Relaxed structures: I41/amd Sn(110) on P63/mmc Nb2AlC(0001)

5 cells of Sn(110) on 8 of Nb2AlC(0001), with [1-13] along [11-20]; the film is strained by +4.3% and −3.1% in the plane and −0.1% along its normal. The learned potential PET-MAD placed the film on the substrate, for up to three pairs of terminations. DFT then relaxed up to 6 Å on each side of the interface, with the rest of the substrate held and the rest of the film rigid, and the same atoms of each slab alone.

The interface (Al16C16Nb32Sn30), relaxed in r2SCAN+rVV10:
94
Lattice="6.1932 0 0 0 10.7269 0 0 0 38.4" pbc="T T F"
Al 0.005 1.786 7.045
Al 3.101 1.786 7.045
Al 1.553 4.467 7.045
Al 4.649 4.467 7.045
Al 0.005 7.149 7.045
Al 3.101 7.149 7.045
Al 1.553 9.831 7.045
Al 4.649 9.831 7.045
Nb 1.547 0.892 9.26
Nb 4.644 0.892 9.26
Nb 3.095 3.574 9.26
Nb 6.192 3.574 9.26
Nb 1.547 6.255 9.26
Nb 4.644 6.255 9.26
Nb 3.095 8.937 9.26
Nb 6.192 8.937 9.26
C 3.096 0 10.497
C 6.192 0 10.497
C 1.547 2.682 10.497
C 4.644 2.682 10.497
C 3.096 5.364 10.497
C 6.192 5.364 10.497
C 1.547 8.045 10.497
C 4.644 8.045 10.497
Nb 0 1.788 11.749
Nb 3.097 1.788 11.749
Nb 1.548 4.47 11.749
Nb 4.645 4.47 11.749
Nb 0 7.151 11.749
Nb 3.097 7.151 11.749
Nb 1.548 9.833 11.749
Nb 4.645 9.833 11.749
Al 1.548 0.894 13.98
Al 4.645 0.894 13.98
Al 0 3.576 13.98
Al 3.097 3.576 13.98
Al 1.548 6.257 13.98
Al 4.645 6.257 13.98
Al 0 8.939 13.98
Al 3.097 8.939 13.98
Nb 0 1.786 16.235
Nb 3.095 1.783 16.238
Nb 1.55 4.473 16.204
Nb 4.635 4.471 16.214
Nb 0 7.159 16.202
Nb 3.097 7.162 16.213
Nb 1.551 9.853 16.224
Nb 4.649 9.851 16.218
C 6.188 5.368 17.432
C 4.647 8.044 17.443
C 0.004 0.006 17.499
C 1.56 2.692 17.485
C 4.624 2.682 17.496
C 3.09 5.38 17.461
C 1.554 8.047 17.453
C 3.099 10.726 17.501
Nb 6.185 3.592 18.649
Nb 4.647 0.917 18.744
Nb 3.084 3.607 18.701
Nb 1.531 6.249 18.679
Nb 4.65 6.254 18.717
Nb 0.001 8.93 18.653
Nb 3.111 8.924 18.68
Nb 1.552 0.914 18.753
Sn 6.191 5.129 21.016
Sn 1.539 9.637 20.962
Sn 0.056 1.99 21.139
Sn 2.995 6.107 21.135
Sn 4.749 8.717 21.13
Sn 3.104 1.817 21.153
Sn 4.809 0.282 23.227
Sn 3.292 4.023 23.174
Sn 5.931 6.635 23.407
Sn 2.133 8.366 23.415
Sn 1.262 4.816 25.2
Sn 2.503 0.604 25.321
Sn 5.088 2.879 25.28
Sn 3.821 7.067 25.402
Sn 0.057 9.328 25.363
Sn 6.014 0.787 27.346
Sn 2.298 2.932 27.346
Sn 4.775 5.078 27.346
Sn 1.059 7.223 27.346
Sn 3.537 9.368 27.346
Sn 4.148 1.846 29.513
Sn 0.432 3.991 29.513
Sn 2.909 6.137 29.513
Sn 5.386 8.282 29.513
Sn 1.671 10.427 29.513
Sn 1.064 1.849 31.475
Sn 3.541 3.994 31.475
Sn 6.019 6.14 31.475
Sn 2.303 8.285 31.475
Sn 4.78 10.431 31.475

The strained slab of I41/amd Sn(110) alone (Sn30), relaxed in r2SCAN+rVV10:
30
Lattice="6.1932 0 0 0 10.7269 0 0 0 24" pbc="T T F"
Sn 3.33 1.728 6.801
Sn 5.811 3.875 6.801
Sn 2.093 6.018 6.8
Sn 4.57 8.165 6.802
Sn 0.857 10.31 6.8
Sn 0.853 1.954 8.728
Sn 3.331 4.099 8.727
Sn 5.809 6.246 8.728
Sn 2.091 8.389 8.727
Sn 4.571 10.537 8.727
Sn 2.437 0.643 10.96
Sn 4.913 2.788 10.96
Sn 1.199 4.934 10.96
Sn 3.674 7.079 10.96
Sn 6.152 9.224 10.96
Sn 6.031 0.81 12.982
Sn 2.315 2.955 12.982
Sn 4.792 5.101 12.982
Sn 1.076 7.246 12.982
Sn 3.553 9.392 12.982
Sn 4.164 1.869 15.149
Sn 0.449 4.014 15.149
Sn 2.926 6.16 15.149
Sn 5.403 8.305 15.149
Sn 1.687 10.451 15.149
Sn 1.081 1.872 17.111
Sn 3.558 4.018 17.111
Sn 6.035 6.163 17.111
Sn 2.319 8.308 17.111
Sn 4.796 10.454 17.111
